Relaxed point defects in Sr2AuP (P21/m)

Each is one defect in a periodic cell, named by the atoms that it adds and removes. Nearby atoms may have rearranged, and its site needn't be the most stable one. Unless it was free, the lattice is the bulk crystal's, which may come from another functional.

Co in place of one Au atom (Au11CoP12Sr24, atomic moments summing to 1.9 μB), loosely relaxed in r2SCAN+rVV10:
48
Lattice="6.1249 -9.3184 0.0016 -8.8996 0 7.6933 -9.4753 0 -7.6982" pbc="T T T"
Au -8.147 -1.173 -6.143
P -6.19 -8.126 -5.465
P -6.166 -3.48 -5.395
Sr -3.202 -8.136 -4.454
Sr -3.158 -3.552 -4.31
Sr -9.267 -3.481 -4.35
Sr -12.416 -1.117 -3.377
Sr -6.293 -1.114 -3.354
Sr -6.312 -5.848 -3.35
P -9.424 -5.815 -2.28
P -3.319 -1.197 -2.273
P -9.352 -1.017 -2.282
P -3.239 -5.996 -2.238
Co -1.725 -8.15 -1.735
Au -7.481 -8.161 -1.57
Au -7.416 -3.466 -1.582
Au -1.304 -3.541 -1.555
Au -13.554 -3.42 -1.598
Sr 1.595 -8.159 -0.56
Sr -10.549 -3.448 -0.562
Sr -4.518 -8.184 -0.468
Sr -10.568 -8.15 -0.531
Sr -4.42 -3.533 -0.525
Sr -13.931 -5.785 0.498
Sr -7.793 -5.805 0.514
Sr -13.907 -1.166 0.537
Sr -1.694 -1.168 0.498
Sr -7.784 -1.12 0.53
Sr -1.66 -5.869 0.557
Au -10.908 -5.781 1.538
Au 1.342 -5.852 1.585
Au -4.783 -5.826 1.601
Au -10.892 -1.233 1.62
Au -4.797 -1.183 1.562
P -8.925 -8.139 2.242
P -2.83 -8.152 2.333
P -8.958 -3.47 2.268
P -2.806 -3.487 2.282
Sr 0.18 -8.166 3.349
Sr -5.928 -8.176 3.358
Sr -5.929 -3.496 3.353
Sr -9.067 -5.851 4.335
Sr -2.952 -5.802 4.37
Sr -9.086 -1.166 4.381
P -6.09 -5.844 5.411
P -6.067 -1.185 5.431
Au -4.111 -8.132 6.129
Sr -7.218 -3.522 7.178

Co in place of one Au atom (Au11CoP12Sr24, charge +2, atomic moments summing to 1.9 μB), relaxed in r2SCAN+rVV10:
48
Lattice="6.1249 -9.3184 0.0016 -8.8996 0 7.6933 -9.4753 0 -7.6982" pbc="T T T"
Au -8.111 -1.24 -6.173
P -6.195 -8.142 -5.481
P -6.162 -3.524 -5.39
Sr -3.202 -8.152 -4.707
Sr -9.235 -3.505 -4.36
Sr -3.165 -3.554 -4.303
Sr -12.436 -1.084 -3.369
Sr -6.259 -1.141 -3.419
Sr -6.319 -5.88 -3.344
P -9.409 -5.796 -2.28
P -3.34 -1.19 -2.275
P -3.108 -6.109 -2.21
P -9.209 -0.898 -2.215
Co -2.358 -8.162 -1.953
Au -7.504 -8.156 -1.565
Au -1.306 -3.58 -1.564
Au -7.37 -3.453 -1.587
Au -13.544 -3.411 -1.613
Sr -10.534 -3.458 -0.559
Sr 1.699 -8.163 -0.521
Sr -10.544 -8.149 -0.539
Sr -4.406 -3.476 -0.485
Sr -4.686 -8.169 -0.269
Sr -13.903 -5.759 0.48
Sr -7.786 -5.772 0.512
Sr -13.918 -1.201 0.538
Sr -1.659 -1.196 0.491
Sr -1.679 -5.845 0.62
Sr -7.784 -1.147 0.611
Au -10.87 -5.74 1.523
Au 1.346 -5.863 1.582
Au -4.779 -5.748 1.626
Au -10.898 -1.274 1.646
Au -4.777 -1.14 1.568
P -8.882 -8.133 2.228
P -2.8 -8.152 2.331
P -8.985 -3.475 2.273
P -2.771 -3.462 2.314
Sr -5.888 -8.168 3.372
Sr 0.163 -8.161 3.371
Sr -5.939 -3.467 3.369
Sr -9.031 -5.846 4.271
Sr -2.945 -5.791 4.392
Sr -9.083 -1.173 4.398
P -6.098 -5.851 5.418
P -6.056 -1.192 5.439
Au -4.087 -8.14 6.152
Sr -7.21 -3.554 7.163

Co in place of one Au atom (Au11CoP12Sr24, charge +4, atomic moments summing to 1.9 μB), loosely relaxed in r2SCAN+rVV10:
48
Lattice="6.1249 -9.3184 0.0016 -8.8996 0 7.6933 -9.4753 0 -7.6982" pbc="T T T"
Au -8.068 -1.231 -6.167
P -6.407 -8.256 -5.508
P -6.177 -3.551 -5.368
Sr -3.24 -8.221 -4.682
Sr -9.224 -3.456 -4.363
Sr -3.162 -3.555 -4.328
Sr -6.262 -1.143 -3.418
Sr -6.372 -5.868 -3.313
Sr -12.341 -1.071 -3.034
P -9.41 -5.743 -2.277
P -3.369 -1.175 -2.277
P -3.131 -6.118 -2.238
P -9.21 -0.898 -2.167
Co -2.367 -8.158 -1.934
Au -1.278 -3.645 -1.601
Au -13.575 -3.458 -1.565
Au -7.386 -3.427 -1.566
Au -7.516 -8.1 -1.494
Sr 1.69 -8.149 -0.598
Sr -4.378 -3.516 -0.594
Sr -10.545 -8.119 -0.533
Sr 1.696 -3.592 -0.495
Sr -10.545 -3.503 -0.487
Sr -4.68 -8.107 -0.213
Sr -1.458 -1.218 0.278
Sr -13.916 -5.779 0.501
Sr -7.793 -5.739 0.544
Sr -1.712 -5.85 0.6
Sr -13.922 -1.201 0.578
Sr -7.766 -1.145 0.616
Au 1.291 -5.908 1.602
Au -10.893 -5.812 1.581
Au -4.797 -5.649 1.634
Au -10.879 -1.26 1.637
Au -3.971 -1.158 1.886
P -8.929 -8.132 2.234
P -3.003 -3.349 2.247
P -2.738 -8.157 2.328
P -8.952 -3.45 2.286
Sr -5.892 -8.151 3.343
Sr 0.142 -8.149 3.473
Sr -5.99 -3.468 3.471
Sr -9.03 -5.871 4.258
Sr -2.954 -5.769 4.381
Sr -9.094 -1.165 4.381
P -6.044 -5.864 5.436
P -6.065 -1.196 5.489
Au -4.105 -8.078 6.11

Co in place of one Au atom (Au11CoP12Sr24, charge -2), loosely relaxed in r2SCAN+rVV10:
48
Lattice="6.1249 -9.3184 0.0016 -8.8996 0 7.6933 -9.4753 0 -7.6982" pbc="T T T"
Sr -5.023 -5.779 -7.165
Au -8.134 -1.22 -6.146
P -6.201 -8.135 -5.465
P -6.164 -3.451 -5.369
Sr -3.181 -8.128 -4.535
Sr -9.258 -3.479 -4.308
Sr -3.18 -3.544 -4.263
Sr -12.407 -1.118 -3.386
Sr -0.222 -5.971 -3.293
Sr -6.33 -5.841 -3.331
Sr -6.353 -0.987 -3.301
P -9.467 -5.836 -2.273
P -3.326 -1.153 -2.286
P -9.328 -0.896 -2.275
P -3.209 -6.067 -2.236
Co -2.269 -8.155 -1.898
Au -7.518 -8.17 -1.593
Au -13.563 -3.454 -1.611
Au -7.417 -3.401 -1.588
Au -1.322 -3.627 -1.544
Sr 1.627 -8.145 -0.559
Sr -10.522 -3.418 -0.579
Sr -10.553 -8.159 -0.521
Sr 1.683 -3.552 -0.514
Sr -4.404 -3.523 -0.545
Sr -4.6 -8.17 -0.399
Sr -7.803 -1.003 0.441
Sr -1.699 -6.011 0.483
Sr -7.779 -5.76 0.484
Sr -13.902 -1.191 0.537
Sr -1.687 -1.209 0.5
Au -10.882 -5.733 1.533
Au 1.299 -5.852 1.617
Au -4.776 -5.765 1.608
Au -10.892 -1.242 1.636
Au -4.804 -1.17 1.571
P -8.851 -8.122 2.183
P -8.987 -3.49 2.271
P -2.78 -3.518 2.276
P -2.838 -8.196 2.415
Sr -5.909 -8.156 3.35
Sr 0.167 -8.178 3.347
Sr -5.975 -3.479 3.328
Sr -2.956 -5.811 4.365
Sr -9.101 -1.22 4.411
P -6.05 -5.819 5.412
P -6.069 -1.202 5.436
Au -4.09 -8.15 6.16

Co in place of one Au atom (Au11CoP12Sr24, charge -1, atomic moments summing to 1.3 μB), loosely relaxed in r2SCAN+rVV10:
48
Lattice="6.1249 -9.3184 0.0016 -8.8996 0 7.6933 -9.4753 0 -7.6982" pbc="T T T"
Au -8.129 -1.219 -6.151
P -6.191 -8.132 -5.457
P -6.171 -3.467 -5.383
Sr -3.184 -8.141 -4.532
Sr -9.256 -3.489 -4.331
Sr -3.184 -3.541 -4.307
Sr -12.421 -1.119 -3.379
Sr -6.299 -5.859 -3.34
Sr -0.225 -5.933 -3.337
Sr -6.324 -1.027 -3.321
P -9.432 -5.83 -2.275
P -3.287 -1.188 -2.27
P -9.336 -0.931 -2.289
P -3.263 -6.066 -2.248
Co -2.075 -8.105 -1.831
Au -7.51 -8.164 -1.575
Au -1.301 -3.552 -1.556
Au -13.565 -3.444 -1.607
Au -7.394 -3.432 -1.579
Sr -10.538 -3.428 -0.581
Sr -10.556 -8.154 -0.531
Sr 1.656 -8.156 -0.546
Sr -4.402 -3.526 -0.533
Sr 1.665 -3.543 -0.515
Sr -4.596 -8.181 -0.407
Sr -1.685 -5.966 0.513
Sr -13.916 -5.787 0.512
Sr -7.784 -5.782 0.507
Sr -1.679 -1.175 0.514
Sr -7.799 -1.009 0.459
Sr -13.897 -1.194 0.554
Au -10.894 -5.755 1.525
Au 1.317 -5.872 1.588
Au -4.775 -5.782 1.61
Au -10.879 -1.243 1.632
Au -4.811 -1.173 1.567
P -8.872 -8.128 2.191
P -8.992 -3.482 2.254
P -2.773 -3.509 2.266
P -2.846 -8.166 2.398
Sr -5.985 -3.48 3.336
Sr -5.915 -8.166 3.357
Sr 0.174 -8.175 3.36
Sr -2.935 -5.791 4.374
Sr -9.083 -1.194 4.382
P -6.056 -5.821 5.409
P -6.089 -1.205 5.438
Au -4.084 -8.14 6.148

Co in place of one Au atom (Au11CoP12Sr24, charge +1, atomic moments summing to 2.1 μB), loosely relaxed in r2SCAN+rVV10:
48
Lattice="6.1249 -9.3184 0.0016 -8.8996 0 7.6933 -9.4753 0 -7.6982" pbc="T T T"
Au -8.108 -1.225 -6.154
P -6.199 -8.138 -5.478
P -6.157 -3.495 -5.381
Sr -3.216 -8.146 -4.639
Sr -3.16 -3.56 -4.289
Sr -9.237 -3.483 -4.345
Sr -12.432 -1.093 -3.378
Sr -6.279 -1.095 -3.375
Sr -6.323 -5.872 -3.346
P -9.424 -5.799 -2.277
P -3.321 -1.199 -2.271
P -3.17 -6.101 -2.227
P -9.283 -0.895 -2.245
Co -2.253 -8.16 -1.916
Au -7.519 -8.16 -1.572
Au -1.29 -3.58 -1.555
Au -13.547 -3.427 -1.611
Au -7.359 -3.447 -1.58
Sr -10.519 -3.429 -0.566
Sr -10.548 -8.156 -0.531
Sr 1.689 -8.155 -0.538
Sr -4.392 -3.513 -0.502
Sr 1.688 -3.544 -0.52
Sr -4.661 -8.173 -0.334
Sr -13.909 -5.768 0.49
Sr -7.78 -5.774 0.513
Sr -13.911 -1.195 0.539
Sr -1.657 -1.194 0.496
Sr -1.672 -5.892 0.574
Sr -7.787 -1.106 0.558
Au -10.873 -5.734 1.526
Au 1.337 -5.858 1.592
Au -4.767 -5.768 1.619
Au -10.891 -1.26 1.644
Au -4.783 -1.155 1.559
P -8.872 -8.133 2.219
P -8.979 -3.476 2.269
P -2.771 -3.487 2.298
P -2.815 -8.162 2.351
Sr -5.887 -8.164 3.375
Sr 0.166 -8.169 3.364
Sr -5.946 -3.479 3.352
Sr -9.048 -5.874 4.312
Sr -2.95 -5.804 4.383
Sr -9.083 -1.179 4.401
P -6.077 -5.832 5.416
P -6.06 -1.197 5.435
Au -4.083 -8.143 6.156

Co in place of one Au atom (Au11CoP12Sr24, charge +3, atomic moments summing to 2.4 μB), relaxed in r2SCAN+rVV10:
48
Lattice="6.1249 -9.3184 0.0016 -8.8996 0 7.6933 -9.4753 0 -7.6982" pbc="T T T"
Au -8.104 -1.244 -6.185
P -6.181 -8.148 -5.482
P -6.17 -3.546 -5.409
Sr -3.185 -8.161 -4.741
Sr -9.246 -3.503 -4.376
Sr -3.168 -3.551 -4.336
Sr -6.226 -1.191 -3.453
Sr -6.334 -5.886 -3.36
Sr -12.448 -1.083 -3.361
P -9.379 -5.766 -2.273
P -3.337 -1.22 -2.269
P -3.06 -6.134 -2.195
P -9.147 -0.864 -2.195
Co -2.293 -8.152 -1.936
Au -7.499 -8.149 -1.562
Au -1.381 -3.588 -1.595
Au -7.469 -3.469 -1.611
Au -13.557 -3.408 -1.613
Sr -10.537 -8.144 -0.556
Sr -10.569 -3.461 -0.55
Sr 1.76 -8.163 -0.505
Sr -4.464 -3.459 -0.478
Sr -4.687 -8.165 -0.233
Sr -13.894 -5.754 0.468
Sr -7.792 -5.782 0.527
Sr -13.918 -1.204 0.533
Sr -1.655 -1.211 0.488
Sr -1.688 -5.806 0.666
Sr -7.786 -1.178 0.655
Au -10.865 -5.751 1.524
Au 1.348 -5.858 1.569
Au -4.786 -5.746 1.629
Au -10.899 -1.265 1.649
Au -4.765 -1.133 1.573
P -8.898 -8.145 2.243
P -2.807 -8.144 2.325
P -8.991 -3.477 2.274
P -2.796 -3.448 2.316
Sr -5.906 -8.173 3.394
Sr 0.158 -8.148 3.365
Sr -5.928 -3.463 3.379
Sr -8.994 -5.827 4.246
Sr -2.939 -5.782 4.402
Sr -9.081 -1.167 4.393
P -6.097 -5.848 5.423
P -6.061 -1.184 5.439
Au -4.068 -8.139 6.151
Sr -7.234 -3.553 7.146
